Relaxed structures: NiHgF6

In NiHgF6, one Hg atom in 4 was replaced by Ga or Cd. All runs used one cell of 32 atoms, in which the atoms and the lattice relaxed.

Ga substituting for Hg in NiHgF6 (R-3), 1 in 4, spin-polarized, relaxed in r2SCAN (VASP):
{"group": "R-3", "cell": {"a": 9.889, "c": 13.845}, "sites": [["F", "18f", 0.0001, 0.3386, 0.4429], ["F", "18f", 0.0238, 0.1564, 0.5755], ["F", "18f", 0.0337, 0.1758, 0.9216], ["F", "18f", 0.0369, 0.8522, 0.7524], ["Ga", "3a", 0, 0, 0], ["Hg", "9e", 0, 0.5, 0], ["Ni", "3b", 0, 0, 0.5], ["Ni", "9d", 0, 0.5, 0.5]]}

Ga substituting for Hg in NiHgF6 (R-3), 1 in 4, spin-polarized, relaxed in PBEsol (Quantum ESPRESSO):
{"group": "R-3", "cell": {"a": 10.019, "c": 13.778}, "sites": [["F", "18f", 0.0041, 0.3277, 0.7757], ["F", "18f", 0.0181, 0.1529, 0.5758], ["F", "18f", 0.0353, 0.8462, 0.7514], ["F", "18f", 0.0374, 0.1754, 0.9211], ["Ga", "3a", 0, 0, 0], ["Hg", "9e", 0, 0.5, 0], ["Ni", "3b", 0, 0, 0.5], ["Ni", "9d", 0, 0.5, 0.5]]}

Cd substituting for Hg in NiHgF6 (R-3), 1 in 4, relaxed in r2SCAN (VASP):
{"group": "R-3", "cell": {"a": 9.949, "c": 13.943}, "sites": [["Cd", "3a", 0, 0, 0], ["F", "18f", 0.0103, 0.692, 0.9041], ["F", "18f", 0.0175, 0.1956, 0.9101], ["F", "18f", 0.0187, 0.1546, 0.5743], ["F", "18f", 0.0316, 0.8522, 0.7585], ["Hg", "9e", 0, 0.5, 0], ["Ni", "3b", 0, 0, 0.5], ["Ni", "9d", 0, 0.5, 0.5]]}

Cd substituting for Hg in NiHgF6 (R-3), 1 in 4, relaxed in PBEsol (Quantum ESPRESSO):
{"group": "R-3", "cell": {"a": 10.064, "c": 13.915}, "sites": [["Cd", "3a", 0, 0, 0], ["F", "18f", 0.009, 0.6521, 0.5716], ["F", "18f", 0.0125, 0.1509, 0.5745], ["F", "18f", 0.0209, 0.1936, 0.91], ["F", "18f", 0.0288, 0.8458, 0.7584], ["Hg", "9e", 0, 0.5, 0], ["Ni", "3b", 0, 0, 0.5], ["Ni", "9d", 0, 0.5, 0.5]]}
